Relaxed structures from a DFT study of N on O's site in amorphous In-Ga oxide (In:Ga = 2:1)

They can include metastable forms and reference structures, such as a clean host or a free molecule. Learned potentials proposed many of the starting structures, and made any amorphous part.

A periodic cell (Ga24In48NO107, charge -1), relaxed in HSE06:
180
Lattice="13.2524 0 0 0 13.2524 0 0 0 13.2524" pbc="T T T"
O 9.837 6.728 0.07
O 13.099 0.935 0.237
O 6.644 10.951 0.213
O 10.448 2.347 0.616
O 11.974 4.629 0.588
Ga 0.522 5.255 0.593
Ga 12.248 2.685 0.652
Ga 10.14 4.939 0.715
In 4.077 0.247 0.801
O 1.845 3.994 0.779
O 4.87 9.08 0.793
O 11.735 11.35 0.766
Ga 3.848 7.533 0.872
O 9.429 9.584 0.919
O 1.147 10.13 0.923
O 3.283 11.634 0.983
O 7.378 6.836 1.218
O 8.458 12.793 1.256
O 2.735 1.692 1.448
Ga 12.447 12.897 1.351
In 3.751 3.923 1.541
O 4.538 5.952 1.453
O 7.552 2.533 1.915
In 9.189 7.758 1.879
In 0.837 8.299 1.959
In 9.909 11.327 1.952
In 9.351 1.254 2.118
O 0.835 6.23 2.091
Ga 1.798 11.396 2.06
In 6.643 11.452 2.246
O 12.909 2.559 2.384
O 9.634 5.314 2.423
Ga 6.029 6.548 2.419
O 2.94 8.258 2.356
O 5.411 13.199 2.369
O 11.29 7.77 2.624
O 0.615 12.749 2.566
O 11.097 13.247 2.577
In 1.396 1.556 3.091
O 4.655 3.099 3.17
O 8.278 10.79 3.297
In 6.205 1.634 3.406
Ga 4.188 9.175 3.426
In 8.241 4.266 3.542
O 5.694 7.981 3.513
O 5.251 10.68 3.619
O 2.65 10.869 3.554
O 10.044 2.683 3.706
O 6.363 5.227 3.654
O 0.277 9.344 3.689
Ga 11.723 9.103 3.821
O 10.98 10.77 3.78
Ga 11.87 2.961 3.887
In 1.104 5.156 3.943
O 8.826 7.606 3.904
O 8.71 0.347 4.074
In 10.754 6.231 4.071
O 12.26 4.733 4.179
In 4.08 12.35 4.226
O 3.328 5.566 4.314
O 2.694 0.655 4.415
O 1.647 3.208 4.43
Ga 4.821 4.47 4.434
In 12.036 12.624 4.458
O 7.413 2.777 4.724
O 12.551 1.466 4.844
O 5.608 0.318 4.886
In 7.236 8.236 4.966
In 9.124 11.629 5.007
Ga 8.964 1.854 5.083
O 0.887 6.866 5.088
O 9.397 5.077 5.176
O 3.475 8.846 5.202
In 1.592 10.214 5.227
O 11.36 8.004 5.342
O 0.226 11.709 5.684
In 2.975 2.206 5.788
In 2.823 6.933 5.813
O 4.615 3.492 5.944
O 3.191 11.527 6.134
O 8.861 9.79 6.199
N 10.815 12.343 6.232
O 7.018 6.504 6.317
O 6.31 9.383 6.351
O 7.962 12.283 6.645
Ga 8.701 5.775 6.672
In 13.074 7.669 6.715
Ga 10.223 8.716 6.703
In 6.123 0.146 6.799
O 9.595 1.883 6.755
In 4.408 9.944 6.8
In 12.756 1.582 6.891
O 1.36 9.014 6.994
O 4.119 1.068 7.246
O 12.241 3.53 7.334
Ga 7.397 10.61 7.315
O 1.508 1.466 7.406
O 4.08 6.555 7.41
In 12.367 11.407 7.447
Ga 9.853 0.156 7.454
O 1.53 5.84 7.505
O 9.387 7.3 7.457
O 11.758 9.289 7.607
O 5.612 11.585 7.647
In 2.683 12.827 7.69
O 6.838 1.71 7.84
Ga 5.875 6.444 7.757
In 5.16 2.952 7.935
O 12.08 6.313 7.887
Ga 13.247 4.917 7.973
O 9.303 4.803 8.169
O 11.448 0.978 8.348
O 3.22 3.732 8.381
O 6.216 4.732 8.371
In 10.467 2.963 8.495
O 1.102 11.602 8.567
Ga 2.981 5.602 8.655
O 3.85 9.794 8.764
In 1.765 9.555 9.063
O 7.365 10.192 9.1
O 8.997 13.177 9.072
In 10.416 6.362 9.211
O 6.093 7.586 9.165
O 11.379 11.216 9.292
In 1.803 2.589 9.359
O 0.584 4.27 9.598
In 7.727 4.532 9.719
O 10.059 8.377 9.749
Ga 11.53 9.433 9.658
In 5.366 11.074 9.68
O 3.512 12.672 9.664
In 7.42 1.145 9.766
O 8.766 2.758 9.819
O 2.436 7.668 9.79
In 7.937 8.35 9.819
O 5.51 2.364 10.091
O 13.222 8.867 10.102
O 0.814 1.054 10.318
O 3.912 5.678 10.26
O 11.101 3.738 10.431
In 10.369 12.509 10.449
O 8.503 6.333 10.461
In 4.451 7.737 10.545
O 6.25 12.774 10.592
In 1.641 12.367 10.677
O 11.79 6.242 10.79
In 4.472 0.799 11.002
O 2.991 2.723 11.113
Ga 12.69 4.521 11.066
In 4.642 4.038 11.185
O 10.961 0.964 11.35
In 1.139 7.512 11.399
O 4.899 9.848 11.365
O 1.823 10.387 11.375
Ga 12.733 0.883 11.591
O 6.673 4.466 11.565
O 12.966 12.225 11.551
In 9.8 2.65 11.759
O 11.08 9.601 11.765
O 9.085 11.697 11.827
O 7.926 8.919 11.875
O 8.037 1.45 11.988
O 0.699 5.61 12.072
O 5.831 7.395 12.119
O 2.812 0.282 12.244
O 13.133 2.924 12.167
In 11.324 7.568 12.247
In 7.593 6.228 12.433
Ga 9.326 9.997 12.392
O 2.852 7.904 12.626
In 12.978 10.387 12.564
In 7.382 12.731 12.587
Ga 6.187 9.238 12.688
In 1.869 2.197 12.788
O 5.651 0.806 12.865
O 8.819 4.255 12.895
In 3.253 10.065 12.858
In 6.874 2.789 13.14
O 13.132 8.181 13.067
O 4.877 3.411 13.192
